Relaxed structures from a DFT study of gaseous P(O)H2; name: dihydridooxophosphorus

They can include metastable forms and fragments. An ion may have rearranged or come apart. Learned potentials proposed many of the starting structures.

The neutral form of P(O)H2 (2 H, 1 O and 1 P atoms, doublet), relaxed in ωB97X-D3(BJ):
4
pbc="F F F"
P -0.273 -0.056 -0.205
O 0.826 -0.828 -0.856
H -0.007 1.331 -0.069
H -0.546 -0.447 1.13

The cation of P(O)H2 (2 H, 1 O and 1 P atoms, charge +1, singlet), relaxed in ωB97X-D3(BJ):
4
pbc="F F F"
P 0.009 -0.01 -0.01
O 0.776 -0.846 -0.893
H -0.089 1.385 -0.191
H -0.696 -0.529 1.094

The anion of P(O)H2 (2 H, 1 O and 1 P atoms, charge -1, singlet), relaxed in ωB97X-D3(BJ):
4
pbc="F F F"
P -0.394 -0.085 -0.312
O 0.834 -0.834 -0.861
H 0.035 1.278 0.041
H -0.475 -0.359 1.132
